Relaxed surfaces of CsLiGa2Cl4Se2 (P1)

Miller indices refer to the conventional cell with roughly a = 7.0 Å, b = 6.8 Å, c = 6.7 Å, alpha = 99.1°, beta = 98.4°, gamma = 104.3°. A slab's termination, or an adsorbate's site, needn't be the most stable one. Unless it was free, the lattice is the bulk crystal's, which may come from another functional.

A (100) slab (8 Cl, 2 Cs, 4 Ga, 2 Li and 4 Se atoms), relaxed in r2SCAN with the first 8 atoms held:
20
Lattice="6.656 0 0 -1.0968 6.5579 0 0 0 28.126" pbc="T T F"
Se -0.38 4.947 11.922
Cs 1.912 1.933 12.683
Cl 2.97 5.513 13.375
Cl 5.413 2.111 14.751
Li 4.086 6.34 15.326
Cl -0.383 5.455 15.64
Se 1.934 2.48 16.378
Ga -0.267 3.33 16.413
Cl -0.33 3.908 8.226
Cl 1.654 0.671 9.025
Li 6.246 1.741 9.024
Se 2.919 4.304 9.75
Ga 0.708 5.113 9.833
Cl 5.08 1.237 10.975
Ga 4.074 5.537 11.359
Cl 3.047 6.002 17.466
Ga 3.072 3.772 17.978
Se 5.291 3.16 18.491
Cs 0.943 0.126 19.055
Cl 2.008 3.769 19.947

A (010) slab (8 Cl, 2 Cs, 4 Ga, 2 Li and 4 Se atoms), relaxed in r2SCAN with the first 7 atoms held:
20
Lattice="6.656 0 0 0.9779 6.8 0 0 0 27.8828" pbc="T T F"
Cl 5.044 3.23 11.826
Cl 1.692 1.03 12.365
Li 6.161 1.565 13.137
Cl 6.07 6.228 13.366
Cs 2.89 4.681 14.517
Cl 6.391 2.733 15.233
Se 2.911 1.261 16.016
Cs 4.084 2.831 8.611
Cl 0.854 1.17 8.876
Se 4.915 6.278 9.654
Ga 2.702 6.625 10.467
Se 1.621 4.561 10.748
Ga 6.116 5.208 11.382
Ga 0.723 1.42 16.883
Se 7.241 6.192 17.156
Ga 4.082 0.066 17.686
Cl 3.925 4.933 18.069
Cl 0.599 2.798 18.641
Li 5.004 3.116 19.012
Cl 3.947 1.153 19.645

A (1-20) slab (16 Cl, 4 Cs, 8 Ga, 4 Li and 8 Se atoms), relaxed in r2SCAN with the first 11 atoms held:
40
Lattice="6.656 0 0 3.0525 13.4559 0 0 0 29.9695" pbc="T T F"
Ga 6.157 4.839 12.313
Cl 2.67 6.709 14.452
Cl 6.391 0.862 14.586
Cl 6.07 4.825 14.582
Se 5.964 12.65 14.585
Se 2.673 10.447 14.781
Cs 2.89 2.918 14.87
Cl 6.022 8.904 15.01
Li 7.139 6.818 15.385
Ga 3.763 12.428 15.406
Ga 7.135 10.841 15.511
Se 3.876 0.676 8.122
Se 3.608 12.004 8.208
Cl 0.739 2.483 8.37
Cs 4.053 4.099 8.633
Cl 7.034 10.343 8.658
Ga 1.662 0.491 8.886
Ga 8.066 12.267 8.982
Cl 1.664 0.634 11.229
Cs 4.841 10.434 11.317
Cl 8.076 12.314 11.332
Se 4.987 6.642 11.384
Cl 8.45 8.333 11.469
Se 1.701 4.436 11.629
Cl 5.014 2.897 11.913
Li 6.144 0.782 11.971
Ga 2.749 6.481 12.15
Cl 3.559 12.751 17.669
Li 7.912 13.086 17.668
Cl 7.227 6.936 17.822
Cs 3.857 8.907 17.798
Cl 7.019 10.893 17.821
Se 3.73 5.226 17.881
Cl 3.75 1.513 18.411
Se 7.102 3.04 18.483
Ga 1.547 5.122 18.75
Ga 4.81 3.446 18.94
Li 6.955 3.588 21.023
Cl 1.413 5.603 20.967
Cl 4.658 3.447 21.213

A (310) slab (24 Cl, 6 Cs, 12 Ga, 6 Li and 12 Se atoms), relaxed in r2SCAN with the first 30 atoms held:
60
Lattice="6.656 0 0 -2.3124 22.442 0 0 0 31.3962" pbc="T T F"
Ga 4.082 4.914 13.643
Cl 1.754 20.444 13.621
Se 1.815 10.395 13.688
Cs 1.912 1.053 13.829
Cl 3.995 7.175 13.824
Li 3.968 14.394 13.811
Cl -0.502 13.455 13.852
Cl 4.197 16.789 13.941
Se -0.38 4.158 13.982
Ga -0.386 11.197 13.97
Cl 2.97 4.273 15.538
Ga 2.985 11.186 15.56
Se 0.718 16.666 15.605
Cs 0.815 7.324 15.746
Cl 2.899 13.447 15.741
Li 2.871 20.665 15.728
Cl -1.598 19.727 15.769
Cl 5.413 0.619 15.859
Se 5.179 10.429 15.9
Ga -1.483 17.468 15.887
Se 1.934 0.495 17.522
Cl 1.873 10.545 17.455
Ga 1.889 17.457 17.477
Li 4.086 4.494 17.645
Cl 6.273 3.556 17.686
Cs -0.281 13.595 17.663
Cl 1.802 19.718 17.658
Ga 6.389 1.298 17.804
Cl 4.316 6.89 17.776
Se 4.083 16.7 17.817
Cl -1.594 20.548 8.204
Se 1.668 20.318 9.791
Ga -0.556 21.129 10.02
Cl 1.736 0.969 10.071
Cl -0.321 4.26 10.146
Li 6.301 1.944 10.252
Se 2.933 4.189 11.738
Ga 2.834 21.089 11.651
Cl 5.053 0.902 11.947
Cl 0.586 7.2 11.877
Ga 0.72 4.921 12.039
Cs 0.633 17.609 12.023
Se -1.618 20.388 12.028
Li 5.191 8.215 12.135
Cl 5.239 10.568 12.056
Cl 0.814 16.843 19.342
Ga 3.073 1.263 19.433
Se 0.947 7.008 19.416
Li 2.543 9.503 19.47
Cl 4.905 9.811 19.527
Cs -1.348 19.95 19.48
Cl 3.034 3.532 19.578
Se 5.289 0.512 19.73
Ga 5.329 7.603 19.761
Cl 2.014 0.643 21.298
Cs -0.139 3.758 21.318
Ga 2.026 7.411 21.53
Se 4.283 6.72 21.651
Cl 1.848 9.655 21.711
Cl 1.034 6.446 23.229
